Relaxed structures: Pm-3m NiAl(110) on Pmn21 Cu2HgSiS4(010)

8 cells of NiAl(110) on 2 of Cu2HgSiS4(010), with [1-1-1] along [101]; the film is strained by +3.7% and −1.1% in the plane and −1.2% along its normal. The learned potential PET-MAD placed the film on the substrate, for up to three pairs of terminations. DFT then relaxed up to 6 Å on each side of the interface, with the rest of the substrate held and the rest of the film rigid, and the same atoms of each slab alone.

The interface (48 Al, 32 Cu, 16 Hg, 48 Ni, 64 S and 16 Si atoms), relaxed in r2SCAN+rVV10:
224
Lattice="6.249 7.58 0 -6.249 7.58 0 0 0 50.4" pbc="T T F"
S -0.88 1.705 7.298
S -0.885 5.898 7.289
S -0.88 9.285 7.298
S -0.885 13.478 7.289
S -4.212 7.587 7.928
S 2.037 7.587 7.928
Cu -2.955 5.772 8.055
Cu 3.294 5.772 8.055
Cu -2.951 9.397 8.062
Cu 3.298 9.397 8.062
Si -0.083 7.589 8.299
Si 6.166 7.589 8.299
Hg -0.064 3.809 8.475
Hg -0.064 11.389 8.475
S 2.499 3.794 8.691
S 2.499 11.374 8.691
Hg -3.072 7.584 10.386
S -0.523 7.581 10.423
Hg 3.177 7.584 10.386
S 5.726 7.581 10.423
Si 3.098 3.795 10.749
Si 3.098 11.375 10.749
S -1.022 3.791 10.907
S -1.022 11.371 10.907
Cu 0.001 1.874 11.606
Cu 0.004 5.706 11.603
Cu 0.001 9.454 11.606
Cu 0.004 13.286 11.603
S -3.97 5.523 11.716
S 2.279 5.523 11.716
S -3.974 9.649 11.717
S 2.275 9.649 11.717
S -0.848 1.689 13.741
S -0.848 5.891 13.741
S -0.848 9.269 13.741
S -0.848 13.471 13.741
Cu -3.117 5.671 13.838
Cu 3.132 5.671 13.838
Cu -3.117 9.489 13.838
Cu 3.132 9.489 13.838
S -4.143 7.58 14.569
S 2.106 7.58 14.569
Si -0.024 7.58 14.766
Si 6.225 7.58 14.766
Hg 0.042 3.79 14.95
S 2.578 3.79 15.019
Hg 0.042 11.37 14.95
S 2.577 11.37 15.019
S -0.547 7.58 16.848
S 5.702 7.58 16.848
Hg -3.083 7.58 16.917
Hg 3.166 7.58 16.917
Si 3.1 3.79 17.101
Si 3.1 11.37 17.101
S -1.019 3.79 17.298
S -1.019 11.37 17.298
Cu 0.008 1.881 18.029
Cu 0.008 5.699 18.029
Cu 0.008 9.461 18.029
Cu 0.008 13.279 18.029
S -3.972 5.479 18.126
S 2.277 5.479 18.126
S -3.972 9.681 18.126
S 2.277 9.681 18.126
S -0.848 1.689 20.161
S -0.848 5.891 20.161
S -0.848 9.269 20.161
S -0.848 13.471 20.161
Cu -3.117 5.671 20.258
Cu 3.132 5.671 20.258
Cu -3.117 9.489 20.258
Cu 3.132 9.489 20.258
S -4.143 7.58 20.989
S 2.106 7.58 20.989
Si -0.024 7.58 21.186
Si 6.225 7.58 21.186
Hg 0.042 3.79 21.37
S 2.578 3.79 21.439
Hg 0.042 11.37 21.37
S 2.577 11.37 21.439
Hg -3.083 7.58 23.337
S -0.547 7.58 23.268
Hg 3.166 7.58 23.337
S 5.702 7.58 23.268
Si 3.1 3.79 23.521
Si 3.1 11.37 23.521
S -1.019 3.79 23.718
S -1.019 11.37 23.718
Cu 0.008 1.881 24.449
Cu 0.008 5.699 24.449
Cu 0.008 9.461 24.449
Cu 0.008 13.279 24.449
S -3.972 5.479 24.546
S 2.277 5.479 24.546
S -3.972 9.681 24.546
S 2.277 9.681 24.546
S -0.871 13.496 26.546
S -0.898 1.651 26.564
Cu -3.043 5.76 26.621
S -0.794 5.945 26.583
S -0.799 9.245 26.599
Cu -3.047 9.519 26.641
Cu 3.101 5.816 26.677
Cu 3.061 9.435 26.707
S -4.115 7.628 27.323
Hg 0.012 3.769 27.601
Si 6.241 7.574 27.591
Hg 0.125 11.409 27.59
S 2.528 3.828 27.724
Si 0.084 7.587 27.677
S 2.179 7.603 27.713
S 2.632 11.471 27.788
Hg -3.097 7.512 29.625
S 6.024 7.415 29.686
Si 2.973 3.765 29.794
S -0.59 7.556 29.767
S -1.141 11.179 29.849
Si 3.082 11.36 29.873
S -1.012 3.716 29.992
S 2.073 9.676 30.634
S 2.194 5.44 30.906
S -4.065 9.663 30.859
Cu -0.11 5.625 30.965
Hg 3.977 7.678 31.102
Cu -0.138 1.977 31.192
S -3.737 5.443 31.164
Cu -0.279 9.534 31.237
Cu -0.78 12.717 31.376
Al 1.833 10.189 33
Ni 1.865 2.486 33.062
Al -0.535 3.632 33.078
Al 3.442 4.51 33.103
Ni 1.133 5.455 33.098
Al -1.206 6.434 33.125
Al -2.019 9.186 33.09
Al 0.967 13.029 33.13
Al 0.312 0.63 33.23
Ni -2.885 4.659 33.154
Ni 4.32 9.216 33.21
Ni -0.525 11.093 33.242
Ni 4.951 6.422 33.318
Ni -3.603 7.318 33.343
Al 2.576 7.402 33.304
Ni 0.278 8.317 33.309
Ni -0.104 2.175 35.121
Al -2.456 3.115 35.067
Al 1.463 4.013 35.057
Ni -0.897 4.972 35.111
Ni 3.023 5.883 35.106
Ni 2.213 8.869 35.118
Ni -2.452 10.637 35.083
Ni 1.438 11.596 35.07
Al -3.228 5.887 35.185
Ni -5.574 6.834 35.174
Al 0.684 6.851 35.154
Ni -1.678 7.797 35.156
Al 4.565 7.849 35.203
Al -4.023 8.791 35.152
Al -0.126 9.716 35.179
Al -0.898 12.534 35.179
Al 0.28 0.73 37.125
Ni 1.832 2.64 37.11
Al -0.499 3.565 37.11
Ni -2.848 4.48 37.146
Al 3.407 4.496 37.115
Ni 1.087 5.439 37.109
Al -1.272 6.384 37.132
Ni 4.971 6.395 37.147
Ni -3.622 7.339 37.106
Al 2.624 7.353 37.109
Al -2.075 9.246 37.127
Ni 4.164 9.271 37.136
Al 1.837 10.202 37.124
Al 1.068 13.013 37.135
Ni 0.278 8.295 37.15
Ni -0.499 11.131 37.153
Ni -0.105 2.137 39.121
Al -2.447 3.085 39.113
Al 1.459 4.032 39.113
Ni -0.886 4.98 39.121
Al -3.228 5.927 39.113
Ni 3.019 5.927 39.121
Ni -5.573 6.875 39.121
Al 0.678 6.875 39.113
Ni -1.667 7.822 39.121
Al 4.583 7.822 39.113
Al -4.009 8.77 39.113
Ni 2.238 8.77 39.121
Al -0.104 9.717 39.113
Ni -2.449 10.665 39.121
Ni 1.457 11.612 39.121
Al -0.885 12.56 39.113
Al 0.288 0.718 41.115
Ni 1.852 2.612 41.066
Al -0.493 3.56 41.115
Ni -2.835 4.507 41.066
Al 3.412 4.508 41.115
Ni 1.071 5.454 41.066
Al -1.274 6.403 41.115
Ni 4.976 6.402 41.066
Ni -3.616 7.349 41.066
Al 2.631 7.35 41.115
Ni 0.29 8.297 41.066
Al -2.056 9.245 41.115
Ni 4.195 9.244 41.066
Al 1.85 10.193 41.115
Ni -0.491 11.139 41.066
Al 1.069 13.035 41.115
Ni -0.101 2.139 43.002
Ni -0.882 4.981 43.002
Ni 3.024 5.929 43.002
Ni -5.569 6.876 43.002
Ni -1.663 7.824 43.002
Ni 2.243 8.771 43.002
Ni -2.444 10.666 43.002
Ni 1.461 11.614 43.002
Al -2.445 3.087 43.148
Al 1.46 4.034 43.148
Al -3.226 5.929 43.148
Al 0.679 6.877 43.148
Al 4.585 7.824 43.148
Al -4.008 8.772 43.148
Al -0.102 9.719 43.148
Al -0.883 12.562 43.148

The strained slab of Pm-3m NiAl(110) alone (48 Al and 48 Ni atoms), relaxed in r2SCAN+rVV10:
96
Lattice="6.249 7.58 0 -6.249 7.58 0 0 0 24" pbc="T T F"
Al 0.285 0.727 6.951
Al -0.496 3.569 6.951
Al 3.41 4.517 6.951
Al -1.277 6.412 6.952
Al 2.628 7.36 6.952
Al -2.058 9.255 6.951
Al 1.848 10.202 6.951
Al 1.066 13.045 6.952
Ni 1.848 2.622 7.135
Ni -2.839 4.517 7.135
Ni 1.067 5.464 7.135
Ni 4.972 6.412 7.135
Ni -3.62 7.36 7.135
Ni 0.285 8.307 7.135
Ni 4.191 9.254 7.135
Ni -0.495 11.15 7.135
Ni -0.105 2.148 9.037
Al -2.448 3.096 9.013
Al 1.457 4.043 9.013
Ni -0.886 4.99 9.036
Al -3.229 5.938 9.012
Ni 3.019 5.938 9.036
Ni -5.573 6.886 9.037
Al 0.676 6.886 9.012
Ni -1.667 7.833 9.036
Al 4.582 7.833 9.013
Al -4.011 8.781 9.013
Ni 2.238 8.781 9.036
Al -0.105 9.728 9.013
Ni -2.449 10.676 9.037
Ni 1.457 11.623 9.036
Al -0.886 12.571 9.012
Al 0.286 0.727 11.009
Ni 1.848 2.621 11.001
Al -0.495 3.569 11.009
Ni -2.839 4.517 11.001
Al 3.41 4.517 11.009
Ni 1.066 5.465 11
Al -1.276 6.412 11.009
Ni 4.973 6.411 11
Ni -3.619 7.359 11.001
Al 2.629 7.359 11.009
Ni 0.286 8.306 11
Al -2.057 9.254 11.009
Ni 4.191 9.254 11.001
Al 1.848 10.202 11.009
Ni -0.496 11.149 11.001
Al 1.067 13.044 11.009
Ni -0.105 2.148 12.998
Al -2.447 3.095 12.99
Al 1.459 4.043 12.99
Ni -0.886 4.99 12.998
Al -3.228 5.938 12.99
Ni 3.019 5.938 12.998
Ni -5.573 6.885 12.998
Al 0.678 6.885 12.99
Ni -1.667 7.833 12.998
Al 4.583 7.832 12.99
Al -4.009 8.78 12.99
Ni 2.238 8.78 12.998
Al -0.104 9.728 12.99
Ni -2.449 10.675 12.998
Ni 1.457 11.623 12.998
Al -0.885 12.57 12.99
Ni 1.852 2.622 14.944
Ni -2.835 4.517 14.944
Ni 1.071 5.464 14.944
Ni 4.976 6.412 14.944
Ni -3.616 7.359 14.944
Ni 0.29 8.307 14.944
Ni 4.195 9.254 14.944
Ni -0.491 11.149 14.944
Al 0.288 0.728 14.992
Al -0.493 3.57 14.992
Al 3.412 4.518 14.992
Al -1.274 6.413 14.992
Al 2.631 7.361 14.992
Al -2.056 9.255 14.992
Al 1.85 10.203 14.992
Al 1.069 13.046 14.992
Ni -0.101 2.149 16.879
Ni -0.882 4.992 16.879
Ni 3.024 5.939 16.879
Ni -5.569 6.887 16.879
Ni -1.663 7.834 16.879
Ni 2.243 8.782 16.879
Ni -2.444 10.677 16.879
Ni 1.461 11.624 16.879
Al -2.445 3.097 17.026
Al 1.46 4.044 17.026
Al -3.226 5.939 17.026
Al 0.679 6.887 17.026
Al 4.585 7.834 17.026
Al -4.008 8.782 17.026
Al -0.102 9.729 17.026
Al -0.883 12.572 17.026
